Relaxed structures: Ag2WSe4

In Ag2WSe4, every Se atom was replaced by S or Te. Each began in the structure of Ag2WSe4, and the atoms and the lattice relaxed within its symmetry.

Ag2WSe4 (I-42m), relaxed in LDA (VASP):
{"group": "I-42m", "cell": {"a": 5.825, "c": 10.192}, "sites": [["Ag", "4c", 0, 0.5, 0], ["Se", "8i", 0.223, 0.223, 0.8529], ["W", "2a", 0, 0, 0]]}

Ag2WSe4 (I-42m), relaxed in BEEF-vdW (VASP) (doubtful: it relaxed to a cell whose proportions differ from the given one's by over 8%):
{"group": "I-42m", "cell": {"a": 6.145, "c": 11.553}, "sites": [["Ag", "4c", 0, 0.5, 0], ["Se", "8i", 0.2139, 0.2139, 0.869], ["W", "2a", 0, 0, 0]]}

Ag2WSe4 (I-42m), relaxed in rev-vdW-DF2 (CP2K):
{"group": "I-42m", "cell": {"a": 6.019, "c": 10.452}, "sites": [["Ag", "4c", 0, 0.5, 0], ["Se", "8i", 0.2177, 0.2177, 0.8548], ["W", "2a", 0, 0, 0]]}

Ag2WS4 (I-42m), relaxed in r2SCAN+rVV10 (our DFT code):
{"group": "I-42m", "cell": {"a": 5.911, "c": 9.598}, "sites": [["Ag", "4c", 0, 0.5, 0], ["S", "8i", 0.2115, 0.2115, 0.8572], ["W", "2a", 0, 0, 0]]}

Ag2WS4 (I-42m), relaxed in rVV10 (our DFT code):
{"group": "I-42m", "cell": {"a": 5.995, "c": 9.62}, "sites": [["Ag", "4c", 0, 0.5, 0], ["S", "8i", 0.2105, 0.2105, 0.8547], ["W", "2a", 0, 0, 0]]}

Ag2WS4 (I-42m), relaxed in BEEF-vdW (VASP) (doubtful: it relaxed to a cell whose proportions differ from the given one's by over 8%):
{"group": "I-42m", "cell": {"a": 6.045, "c": 10.764}, "sites": [["Ag", "4c", 0, 0.5, 0], ["S", "8i", 0.207, 0.207, 0.8709], ["W", "2a", 0, 0, 0]]}

Ag2WTe4 (I-42m), relaxed in rVV10 (our DFT code):
{"group": "I-42m", "cell": {"a": 6.211, "c": 11.63}, "sites": [["Ag", "4c", 0, 0.5, 0], ["Te", "8i", 0.2292, 0.2292, 0.854], ["W", "2a", 0, 0, 0]]}

Ag2WTe4 (I-42m), relaxed in LDA (VASP):
{"group": "I-42m", "cell": {"a": 5.958, "c": 11.333}, "sites": [["Ag", "4c", 0, 0.5, 0], ["Te", "8i", 0.2331, 0.2331, 0.8524], ["W", "2a", 0, 0, 0]]}

Ag2WTe4 (I-42m), relaxed in BEEF-vdW (VASP):
{"group": "I-42m", "cell": {"a": 6.297, "c": 12.134}, "sites": [["Ag", "4c", 0, 0.5, 0], ["Te", "8i", 0.2253, 0.2253, 0.8618], ["W", "2a", 0, 0, 0]]}

Ag2WTe4 (I-42m), relaxed in rev-vdW-DF2 (CP2K):
{"group": "I-42m", "cell": {"a": 6.177, "c": 11.676}, "sites": [["Ag", "4c", 0, 0.5, 0], ["Te", "8i", 0.2286, 0.2286, 0.8548], ["W", "2a", 0, 0, 0]]}

Ag2WS4 (I-42m), held on the lattice of Ag2WSe4, relaxed in r2SCAN+rVV10 (our DFT code):
{"group": "I-42m", "cell": {"a": 5.991, "c": 10.376}, "sites": [["Ag", "4c", 0, 0.5, 0], ["S", "8i", 0.2093, 0.2093, 0.8683], ["W", "2a", 0, 0, 0]]}

Ag2WS4 (I-42m), held on the lattice of Ag2WSe4, relaxed in rVV10 (our DFT code):
{"group": "I-42m", "cell": {"a": 6.077, "c": 10.389}, "sites": [["Ag", "4c", 0, 0.5, 0], ["S", "8i", 0.2083, 0.2083, 0.8657], ["W", "2a", 0, 0, 0]]}

Ag2WS4 (I-42m), held on the lattice of Ag2WSe4, relaxed in BEEF-vdW (VASP) (doubtful: it relaxed to a cell whose proportions differ from the given one's by over 8%):
{"group": "I-42m", "cell": {"a": 6.145, "c": 11.552}, "sites": [["Ag", "4c", 0, 0.5, 0], ["S", "8i", 0.2044, 0.2044, 0.8804], ["W", "2a", 0, 0, 0]]}
